Relaxed structures: CuPd(110) on SrO-ended SrTiO3(001) (cubic perovskite structure)

The metal film is strained to fit the substrate, and the learned potential PET-MAD placed it. DFT then relaxed the substrate's upper half and the film's two nearest planes, with the rest of the film rigid.

The interface (24 Cu, 45 O, 24 Pd, 15 Sr and 15 Ti atoms), relaxed in r2SCAN+rVV10:
123
Lattice="3.8971 7.7941 0 -7.7941 3.8971 0 0 0 29.7142" pbc="T T F"
O -0.046 1.911 5.501
O -5.888 3.857 5.5
O -1.991 3.857 5.5
O 1.906 3.857 5.5
O -3.943 5.808 5.501
O -0.046 5.808 5.501
O -1.991 7.754 5.5
O 1.906 7.754 5.5
O -3.943 9.705 5.501
O -0.046 9.705 5.501
Ti -1.901 1.997 5.595
Ti -5.798 5.894 5.595
Ti -1.901 5.894 5.595
Ti 1.996 5.894 5.595
Ti -1.901 9.791 5.595
Sr -7.781 3.912 7.338
Sr -3.884 3.912 7.338
Sr 0.014 3.912 7.338
Sr -3.884 7.809 7.338
Sr 0.014 7.809 7.338
O -1.96 1.939 7.431
O -5.857 5.836 7.431
O -1.96 5.836 7.431
O 1.937 5.836 7.431
O -1.96 9.733 7.431
O -3.897 1.949 9.405
Ti -1.949 1.949 9.405
O 0 1.949 9.405
O -5.846 3.897 9.405
O -1.949 3.897 9.405
O 1.949 3.897 9.405
Ti -5.846 5.846 9.405
O -3.897 5.846 9.405
Ti -1.949 5.846 9.405
O 0 5.846 9.405
Ti 1.949 5.846 9.405
O -1.949 7.794 9.405
O 1.949 7.794 9.405
O -3.897 9.743 9.405
Ti -1.949 9.743 9.405
Sr -3.901 3.899 11.286
Sr 0.004 3.909 11.291
O -1.935 5.822 11.316
O 1.934 5.84 11.328
O -5.873 5.856 11.339
Sr -3.894 7.797 11.283
Sr -0.011 7.784 11.286
O -1.938 9.753 11.318
Sr -3.89 11.679 11.286
O -1.938 1.961 11.357
O -3.898 5.84 13.217
O -1.95 7.795 13.227
O -3.907 9.743 13.234
O -3.896 1.949 13.307
Ti -1.948 1.939 13.31
O -5.849 3.896 13.268
O -1.943 3.885 13.323
O 1.942 3.899 13.318
Ti -5.834 5.839 13.323
Ti -1.954 5.848 13.326
O -0.001 5.843 13.285
Ti 1.95 5.853 13.329
O 1.95 7.804 13.259
Ti -1.956 9.735 13.327
O 0.003 1.953 13.35
Sr -3.885 3.899 15.038
Sr -3.9 7.789 15.023
Sr -0.026 7.775 15.046
Sr -3.88 11.675 15.038
Sr 0 3.915 15.067
O -1.996 5.903 15.208
O 1.966 5.922 15.247
O -2.037 9.714 15.22
O -1.972 1.892 15.317
O -5.719 5.805 15.262
Cu -2.059 1.656 17.268
Pd -5.046 5.606 17.499
Pd 2.175 6.784 17.558
Pd -2.956 9.37 17.623
Cu -2.587 6.72 17.662
Cu -4.694 2.974 17.83
Pd -2.365 4.178 17.799
Cu -0.085 5.518 17.836
Cu -5.355 8.167 17.79
Pd 0.196 2.875 17.853
Cu -7.162 4.173 17.881
Pd -0.398 8.12 17.884
Pd -0.888 0.835 19.742
Cu -3.848 4.739 19.738
Cu -4.408 9.911 19.722
Pd -3.364 2.12 19.782
Cu -6.275 5.94 19.805
Cu 0.869 7.229 19.813
Pd -4.041 7.308 19.763
Cu -1.84 8.619 19.84
Pd -6.035 3.357 19.919
Cu -1.15 3.435 19.874
Pd 1.131 4.66 19.888
Pd -1.489 6.025 19.86
Cu -2.131 1.427 21.922
Cu -4.73 2.727 21.922
Pd 0.142 2.727 21.922
Cu -7.328 4.026 21.922
Pd -2.456 4.026 21.922
Pd -5.054 5.325 21.922
Cu -0.183 5.325 21.922
Cu -2.781 6.624 21.922
Pd 2.09 6.624 21.922
Cu -5.379 7.923 21.922
Pd -0.508 7.923 21.922
Pd -3.106 9.222 21.922
Pd -0.833 0.778 24.019
Pd -3.431 2.077 24.019
Pd -6.029 3.376 24.019
Cu -1.157 3.376 24.019
Cu -3.755 4.675 24.019
Pd 1.116 4.675 24.019
Cu -6.353 5.974 24.019
Pd -1.482 5.974 24.019
Pd -4.08 7.273 24.019
Cu 0.791 7.273 24.019
Cu -1.807 8.572 24.019
Cu -4.405 9.871 24.019

The strained film alone (24 Cu and 24 Pd atoms), relaxed in r2SCAN+rVV10:
48
Lattice="3.8971 7.7941 0 -7.7941 3.8971 0 0 0 29.7142" pbc="T T F"
Cu -2.071 1.514 17.718
Cu -4.686 2.82 17.727
Pd 0.188 2.818 17.749
Cu -7.282 4.119 17.724
Pd -2.411 4.11 17.749
Cu -0.138 5.418 17.726
Cu -2.731 6.713 17.726
Cu -5.332 8.015 17.726
Pd -5.006 5.414 17.754
Pd 2.135 6.713 17.751
Pd -0.46 8.015 17.75
Pd -3.062 9.31 17.751
Pd -0.811 0.821 19.821
Pd -3.412 2.119 19.823
Pd -6.008 3.42 19.822
Cu -1.136 3.419 19.823
Cu -3.735 4.716 19.821
Pd 1.137 4.718 19.821
Cu -6.333 6.016 19.823
Pd -1.461 6.016 19.822
Pd -4.058 7.316 19.821
Cu 0.813 7.315 19.824
Cu -1.786 8.614 19.823
Cu -4.384 9.913 19.824
Cu -2.131 1.427 21.922
Cu -4.73 2.727 21.922
Pd 0.142 2.727 21.922
Cu -7.328 4.026 21.922
Pd -2.456 4.026 21.922
Pd -5.054 5.325 21.922
Cu -0.183 5.325 21.922
Cu -2.781 6.624 21.922
Pd 2.09 6.624 21.922
Cu -5.379 7.923 21.922
Pd -0.508 7.923 21.922
Pd -3.106 9.222 21.922
Pd -0.833 0.778 24.019
Pd -3.431 2.077 24.019
Pd -6.029 3.376 24.019
Cu -1.157 3.376 24.019
Cu -3.755 4.675 24.019
Pd 1.116 4.675 24.019
Cu -6.353 5.974 24.019
Pd -1.482 5.974 24.019
Pd -4.08 7.273 24.019
Cu 0.791 7.273 24.019
Cu -1.807 8.572 24.019
Cu -4.405 9.871 24.019

The substrate's slab alone (45 O, 15 Sr and 15 Ti atoms), relaxed in r2SCAN+rVV10:
75
Lattice="3.8971 7.7941 0 -7.7941 3.8971 0 0 0 29.7142" pbc="T T F"
O -0.046 1.911 5.501
O -5.888 3.857 5.5
O -1.991 3.857 5.5
O 1.906 3.857 5.5
O -3.943 5.808 5.501
O -0.046 5.808 5.501
O -1.991 7.754 5.5
O 1.906 7.754 5.5
O -3.943 9.705 5.501
O -0.046 9.705 5.501
Ti -1.901 1.997 5.595
Ti -5.798 5.894 5.595
Ti -1.901 5.894 5.595
Ti 1.996 5.894 5.595
Ti -1.901 9.791 5.595
Sr -7.781 3.912 7.338
Sr -3.884 3.912 7.338
Sr 0.014 3.912 7.338
Sr -3.884 7.809 7.338
Sr 0.014 7.809 7.338
O -1.96 1.939 7.431
O -5.857 5.836 7.431
O -1.96 5.836 7.431
O 1.937 5.836 7.431
O -1.96 9.733 7.431
O -3.897 1.949 9.405
Ti -1.949 1.949 9.405
O 0 1.949 9.405
O -5.846 3.897 9.405
O -1.949 3.897 9.405
O 1.949 3.897 9.405
Ti -5.846 5.846 9.405
O -3.897 5.846 9.405
Ti -1.949 5.846 9.405
O 0 5.846 9.405
Ti 1.949 5.846 9.405
O -1.949 7.794 9.405
O 1.949 7.794 9.405
O -3.897 9.743 9.405
Ti -1.949 9.743 9.405
O -1.95 1.948 11.322
Sr -3.898 3.896 11.27
Sr -0.001 3.896 11.27
O -5.847 5.845 11.322
O -1.95 5.845 11.322
O 1.948 5.845 11.322
Sr -3.898 7.793 11.27
Sr -0.001 7.793 11.27
Sr 3.896 7.793 11.27
O -1.95 9.742 11.322
O -3.898 1.948 13.283
Ti -1.949 1.948 13.334
O -0.001 1.948 13.283
O -5.846 3.897 13.283
O -1.949 3.897 13.283
O 1.948 3.897 13.283
Ti -5.846 5.845 13.334
O -3.898 5.845 13.283
Ti -1.949 5.845 13.334
O -0.001 5.845 13.283
Ti 1.948 5.845 13.334
O -1.949 7.794 13.283
O 1.948 7.794 13.283
O -3.898 9.742 13.283
Ti -1.949 9.742 13.334
Sr -3.898 3.896 15.027
Sr -0.001 3.896 15.027
Sr -3.898 7.793 15.027
Sr -0.001 7.793 15.027
Sr 3.896 7.793 15.027
O -1.949 1.948 15.232
O -5.846 5.846 15.232
O -1.949 5.846 15.232
O 1.948 5.846 15.232
O -1.949 9.743 15.232

The strained film alone (24 Cu and 24 Pd atoms), relaxed in r2SCAN+rVV10:
48
Lattice="3.8971 7.7941 0 -7.7941 3.8971 0 0 0 29.7142" pbc="T T F"
Cu -2.158 1.354 17.48
Cu -4.756 2.653 17.48
Pd 0.115 2.653 17.506
Cu -7.354 3.952 17.48
Pd -2.483 3.952 17.506
Pd -5.081 5.251 17.506
Cu -0.21 5.251 17.48
Cu -2.808 6.55 17.48
Pd 2.063 6.55 17.506
Cu -5.406 7.849 17.48
Pd -0.535 7.849 17.506
Pd -3.133 9.148 17.506
Pd -0.86 0.703 19.576
Pd -3.458 2.002 19.576
Pd -6.056 3.301 19.576
Cu -1.185 3.301 19.58
Cu -3.783 4.6 19.58
Pd 1.089 4.6 19.576
Cu -6.381 5.899 19.58
Pd -1.509 5.899 19.576
Pd -4.107 7.198 19.576
Cu 0.764 7.198 19.58
Cu -1.834 8.497 19.58
Cu -4.432 9.796 19.58
Cu -2.157 1.355 21.678
Cu -4.755 2.654 21.678
Pd 0.116 2.654 21.678
Cu -7.353 3.953 21.678
Pd -2.482 3.953 21.678
Pd -5.08 5.252 21.678
Cu -0.209 5.252 21.678
Cu -2.807 6.551 21.678
Pd 2.064 6.551 21.678
Cu -5.405 7.85 21.678
Pd -0.534 7.85 21.678
Pd -3.132 9.149 21.678
Pd -0.858 0.705 23.775
Pd -3.456 2.004 23.775
Pd -6.054 3.303 23.775
Cu -1.183 3.303 23.775
Cu -3.781 4.602 23.775
Pd 1.09 4.602 23.775
Cu -6.379 5.901 23.775
Pd -1.508 5.901 23.775
Pd -4.106 7.2 23.775
Cu 0.766 7.2 23.775
Cu -1.833 8.499 23.775
Cu -4.431 9.798 23.775
